Relaxed structures from a DFT study of Cl in place of one Ta atom 4.0 Å below the Al-terminated Al3Ta(110) surface

They can include metastable forms, forms that only their symmetry keeps from distorting, and reference structures, such as a clean host or a free molecule. Many lattices were held, and may come from another functional. Learned potentials proposed many of the starting structures, and made any amorphous part.

A slab (42 Al, 1 Cl and 11 Ta atoms), relaxed in rev-vdW-DF2 with the first 18 atoms held:
54
Lattice="8.5481 0 0 -4.2741 8.1571 0 0 0 24.4" pbc="T T F"
Al 2.137 1.359 5.5
Al 6.411 1.359 5.5
Al -2.137 4.079 5.5
Al 2.137 4.079 5.5
Al -2.137 6.798 5.5
Al 2.137 6.798 5.5
Ta 0 0 6.859
Al 4.274 0 6.859
Al 0 2.719 6.859
Ta 4.274 2.719 6.859
Ta 0 5.438 6.859
Al 4.274 5.438 6.859
Al 2.137 1.359 8.219
Al 6.411 1.359 8.219
Al -2.137 4.079 8.219
Al 2.137 4.079 8.219
Al -2.137 6.798 8.219
Al 2.137 6.798 8.219
Ta 4.275 0.006 9.595
Ta 0.001 2.713 9.595
Al 4.273 2.726 9.582
Al -0.002 5.438 9.599
Ta 4.273 5.438 9.625
Al 4.273 8.15 9.582
Al 2.137 1.356 10.939
Al 6.411 1.363 10.94
Al 6.4 4.083 10.945
Al -2.148 6.792 10.945
Al 2.148 4.085 10.951
Al 2.148 6.791 10.951
Al 4.282 0.008 12.295
Al 0.008 2.711 12.294
Ta 4.269 2.734 12.281
Ta -0.011 5.438 12.337
Ta 4.269 8.142 12.281
Al 4.261 5.438 12.499
Al 2.135 1.347 13.626
Al 6.409 1.371 13.625
Al 2.138 4.048 13.671
Al 6.399 4.063 13.651
Al -2.149 6.812 13.652
Al 2.139 6.827 13.671
Ta 4.279 0 14.972
Ta 0.005 2.718 14.972
Al 4.287 2.834 15.199
Al -0.025 5.438 15.167
Al 4.288 8.042 15.199
Al 6.425 1.269 16.238
Al 2.15 1.449 16.239
Al -2.036 3.901 16.351
Al 2.057 4.122 16.41
Al 2.057 6.753 16.41
Al -2.036 6.975 16.352
Cl -2.36 5.437 18.091

A slab (42 Al, 1 Cl and 11 Ta atoms), relaxed in rev-vdW-DF2 with the first 18 atoms held:
54
Lattice="8.5481 0 0 -4.2741 8.1571 0 0 0 24.4" pbc="T T F"
Al 2.137 1.359 5.5
Al 6.411 1.359 5.5
Al -2.137 4.079 5.5
Al 2.137 4.079 5.5
Al -2.137 6.798 5.5
Al 2.137 6.798 5.5
Ta 0 0 6.859
Al 4.274 0 6.859
Al 0 2.719 6.859
Ta 4.274 2.719 6.859
Ta 0 5.438 6.859
Al 4.274 5.438 6.859
Al 2.137 1.359 8.219
Al 6.411 1.359 8.219
Al -2.137 4.079 8.219
Al 2.137 4.079 8.219
Al -2.137 6.798 8.219
Al 2.137 6.798 8.219
Ta 4.274 0.011 9.603
Ta 0 2.709 9.593
Al 4.275 2.729 9.579
Al 0 5.44 9.586
Ta 4.274 5.44 9.628
Al 4.273 8.146 9.591
Al 2.141 1.359 10.928
Al 6.407 1.356 10.929
Al 2.149 4.086 10.942
Al 6.399 4.086 10.942
Al -2.146 6.792 10.961
Al 2.148 6.79 10.969
Al 4.276 0.013 12.305
Al -0.004 2.709 12.277
Ta 4.275 2.74 12.279
Ta 0 5.444 12.288
Ta 4.272 8.126 12.33
Al 4.279 5.426 12.502
Al 2.141 1.37 13.596
Al 6.392 1.381 13.6
Al -2.129 4.062 13.666
Al 2.144 4.059 13.664
Al -2.123 6.826 13.702
Al 2.124 6.821 13.727
Ta 0.006 2.704 14.94
Ta 4.238 0.06 15.012
Al 0.006 5.39 15.018
Al 8.519 0.048 15.101
Al 4.312 2.995 15.236
Al 2.209 1.549 16.206
Al 6.374 1.459 16.223
Al -1.95 4.109 16.419
Al 2.055 4.196 16.395
Al -1.69 6.734 16.588
Al 1.632 6.793 16.605
Cl 4.552 7.089 17.194

A slab (42 Al, 1 Cl and 11 Ta atoms), relaxed in rev-vdW-DF2 with the first 18 atoms held:
54
Lattice="8.5481 0 0 -4.2741 8.1571 0 0 0 24.4" pbc="T T F"
Al 2.137 1.359 5.5
Al 6.411 1.359 5.5
Al -2.137 4.079 5.5
Al 2.137 4.079 5.5
Al -2.137 6.798 5.5
Al 2.137 6.798 5.5
Ta 0 0 6.859
Al 4.274 0 6.859
Al 0 2.719 6.859
Ta 4.274 2.719 6.859
Ta 0 5.438 6.859
Al 4.274 5.438 6.859
Al 2.137 1.359 8.219
Al 6.411 1.359 8.219
Al -2.137 4.079 8.219
Al 2.137 4.079 8.219
Al -2.137 6.798 8.219
Al 2.137 6.798 8.219
Ta 4.25 0 9.648
Al 8.536 0 9.635
Ta -0.001 2.708 9.633
Al 4.318 2.73 9.59
Al 0.044 5.427 9.589
Ta 4.273 5.449 9.633
Al 2.19 1.458 10.865
Al -2.084 6.699 10.865
Al 6.425 1.356 10.962
Al 2.125 4.099 10.972
Al 6.4 4.059 10.972
Al 2.151 6.802 10.961
Ta 4.239 2.694 12.337
Ta -0.035 5.464 12.336
Al 4.322 0 12.357
Al -0.039 2.694 12.366
Al 4.235 5.464 12.366
Cl 0.926 0.001 12.508
Al 6.427 1.353 13.708
Al 6.364 4.037 13.676
Al 2.09 4.122 13.676
Al 2.153 6.806 13.708
Al 2.237 1.505 13.85
Al -2.037 6.654 13.849
Ta 4.264 0.001 15.05
Ta -0.028 2.736 15.098
Ta 4.246 5.423 15.098
Al 4.289 2.724 15.326
Al 0.015 5.435 15.325
Al 8.497 0.001 15.477
Al -2.142 4.096 16.323
Al 2.132 4.064 16.324
Al 2.1 1.335 16.429
Al 6.372 1.364 16.363
Al -2.173 6.824 16.428
Al 2.098 6.795 16.363
